Relaxed structures: Ba3SnO

The amount of P in Ba3SnO was varied, by putting it in place of one O atom in cells of 40 and 20 atoms. In each cell the atoms and the lattice relaxed.

Ba3SnO (Imma), relaxed in HSE06:
{"group": "Imma", "cell": {"a": 7.733, "b": 10.905, "c": 7.754}, "sites": [["Ba", "4e", 0, 0.25, 0.0342], ["Ba", "8g", 0.25, 0.0171, 0.75], ["O", "4a", 0, 0, 0], ["Sn", "4e", 0, 0.25, 0.5013]]}

P substituting for O in Ba3SnO (Imma), 12.5% P, relaxed in PBEsol:
{"group": "P-1", "cell": {"a": 10.918, "b": 10.919, "c": 13.307, "alpha": 113.71, "beta": 113.7, "gamma": 90.37}, "sites": [["Ba", "2i", 0.0068, 0.2617, 0.5153], ["Ba", "2i", 0.0557, 0.7799, 0.0294], ["Ba", "2i", 0.1086, 0.1467, 0.252], ["Ba", "2i", 0.1617, 0.6035, 0.2663], ["Ba", "2i", 0.2368, 0.9931, 0.4868], ["Ba", "2i", 0.2493, 0.4444, 0.9684], ["Ba", "2i", 0.2572, 0.0382, 0.0115], ["Ba", "2i", 0.2635, 0.5095, 0.5212], ["Ba", "2i", 0.3628, 0.8899, 0.75], ["Ba", "2i", 0.3971, 0.3615, 0.7492], ["Ba", "2i", 0.4607, 0.7452, 0.9855], ["Ba", "2i", 0.4872, 0.233, 0.4788], ["O", "1a", 0, 0, 0], ["O", "1d", 0.5, 0, 0], ["O", "1e", 0.5, 0.5, 0], ["O", "2i", 0.2503, 0.2519, 0.5], ["O", "2i", 0.2538, 0.7546, 0.5088], ["P", "1c", 0, 0.5, 0], ["Sn", "2i", 0.1187, 0.1089, 0.7383], ["Sn", "2i", 0.1232, 0.623, 0.7441], ["Sn", "2i", 0.3872, 0.3715, 0.2531], ["Sn", "2i", 0.3896, 0.8832, 0.2619]]}

P substituting for O in Ba3SnO (Imma), 12.5% P, relaxed in r2SCAN:
{"group": "P-1", "cell": {"a": 11.077, "b": 11.081, "c": 13.55, "alpha": 113.79, "beta": 113.82, "gamma": 90.19}, "sites": [["Ba", "2i", 0.0087, 0.7646, 0.0194], ["Ba", "2i", 0.0554, 0.2483, 0.5264], ["Ba", "2i", 0.1065, 0.6575, 0.7659], ["Ba", "2i", 0.1379, 0.1062, 0.7512], ["Ba", "2i", 0.2379, 0.494, 0.9871], ["Ba", "2i", 0.2459, 0.9593, 0.4868], ["Ba", "2i", 0.2672, 0.0115, 0.0189], ["Ba", "2i", 0.2776, 0.5558, 0.5256], ["Ba", "2i", 0.3552, 0.389, 0.248], ["Ba", "2i", 0.3876, 0.8643, 0.2497], ["Ba", "2i", 0.4605, 0.2434, 0.4901], ["Ba", "2i", 0.4933, 0.7364, 0.9881], ["O", "1b", 0, 0, 0.5], ["O", "1f", 0.5, 0, 0.5], ["O", "1h", 0.5, 0.5, 0.5], ["O", "2i", 0.2485, 0.2497, 0.0001], ["O", "2i", 0.254, 0.7541, 0.0084], ["P", "1g", 0, 0.5, 0.5], ["Sn", "2i", 0.1239, 0.6229, 0.2434], ["Sn", "2i", 0.1275, 0.1139, 0.2454], ["Sn", "2i", 0.3828, 0.8894, 0.7616], ["Sn", "2i", 0.3904, 0.3795, 0.7616]]}

P substituting for O in Ba3SnO (Imma), 12.5% P, relaxed in HSE06:
{"group": "P-1", "cell": {"a": 11.069, "b": 11.072, "c": 13.544, "alpha": 113.85, "beta": 113.86, "gamma": 90.19}, "sites": [["Ba", "2i", 0.0085, 0.7644, 0.0192], ["Ba", "2i", 0.0524, 0.2482, 0.526], ["Ba", "2i", 0.1074, 0.6572, 0.7655], ["Ba", "2i", 0.1382, 0.1062, 0.7515], ["Ba", "2i", 0.2377, 0.4938, 0.9866], ["Ba", "2i", 0.2465, 0.961, 0.4868], ["Ba", "2i", 0.2672, 0.0119, 0.0193], ["Ba", "2i", 0.2772, 0.5526, 0.5248], ["Ba", "2i", 0.3552, 0.3891, 0.2477], ["Ba", "2i", 0.3869, 0.8631, 0.2487], ["Ba", "2i", 0.4618, 0.2424, 0.4892], ["Ba", "2i", 0.4932, 0.7365, 0.988], ["O", "1b", 0, 0, 0.5], ["O", "1f", 0.5, 0, 0.5], ["O", "1h", 0.5, 0.5, 0.5], ["O", "2i", 0.2484, 0.2493, 0.0001], ["O", "2i", 0.2538, 0.7536, 0.008], ["P", "1g", 0, 0.5, 0.5], ["Sn", "2i", 0.1241, 0.6229, 0.2435], ["Sn", "2i", 0.1273, 0.1145, 0.2453], ["Sn", "2i", 0.3825, 0.8887, 0.7605], ["Sn", "2i", 0.3898, 0.3787, 0.7613]]}

P substituting for O in Ba3SnO (Imma), 25% P, relaxed in PBEsol:
20
Lattice="0.001 0.0079 7.7514 7.7371 -0.0221 0.001 -0.0305 11.2399 0.0111" pbc="T T T"
P 0 0 0
Sn 3.847 3.018 0.04
O -0.015 5.62 0.006
Ba 7.711 2.954 0.183
Ba 2.525 11.116 1.558
Ba 5.704 5.73 1.88
Ba 1.854 5.693 2.024
Ba 6.163 11.09 2.571
Ba 3.899 2.86 3.737
O 3.869 -0.007 3.876
Sn 7.688 3.01 3.891
O 3.854 5.613 3.882
Sn 0.02 8.215 3.873
Ba 3.809 8.365 4.026
Ba 1.544 0.136 5.193
Ba 5.854 5.533 5.739
Ba 2.004 5.496 5.884
Ba 5.182 0.11 6.206
Ba -0.003 8.272 7.58
Sn 3.861 8.208 7.723

P substituting for O in Ba3SnO (Imma), 25% P, relaxed in r2SCAN:
20
Lattice="0.0008 0.0062 7.8823 7.8707 -0.0191 0.0008 -0.0262 11.3822 0.0086" pbc="T T T"
P 0 0 0
Sn 3.915 3.045 0.034
O -0.013 5.691 0.004
Ba 7.846 2.994 0.17
Ba 2.547 11.266 1.6
Ba 5.803 5.797 1.901
Ba 1.88 5.762 2.061
Ba 6.256 11.24 2.586
Ba 3.966 2.904 3.804
O 3.936 -0.006 3.942
O 3.923 5.685 3.946
Sn 0.02 8.33 3.94
Sn 7.826 3.039 3.951
Ba 3.879 8.465 4.088
Ba 1.589 0.129 5.306
Ba 5.965 5.608 5.831
Ba 2.042 5.572 5.991
Ba 5.298 0.104 6.292
Ba -0.001 8.375 7.722
Sn 3.93 8.324 7.858

P substituting for O in Ba3SnO (Imma), 25% P, relaxed in HSE06:
20
Lattice="0.0056 0.0108 7.9023 7.8727 -0.0279 0.0055 -0.0391 11.3415 0.0154" pbc="T T T"
P 0 0 0
O -0.02 5.671 0.008
Sn 3.897 3.02 0.052
Ba 7.83 2.973 0.298
Ba 2.506 11.131 1.633
Ba 1.927 5.803 2.027
Ba 5.852 5.867 1.951
Ba 6.221 11.094 2.575
Ba 3.991 2.903 3.71
Sn 0.049 8.318 3.947
O 3.939 -0.009 3.954
Sn 7.79 3.006 3.976
O 3.92 5.662 3.962
Ba 3.848 8.421 4.213
Ba 1.618 0.23 5.348
Ba 5.912 5.522 5.897
Ba 1.987 5.457 5.972
Ba 5.334 0.193 6.29
Ba 0.009 8.352 7.625
Sn 3.943 8.305 7.872
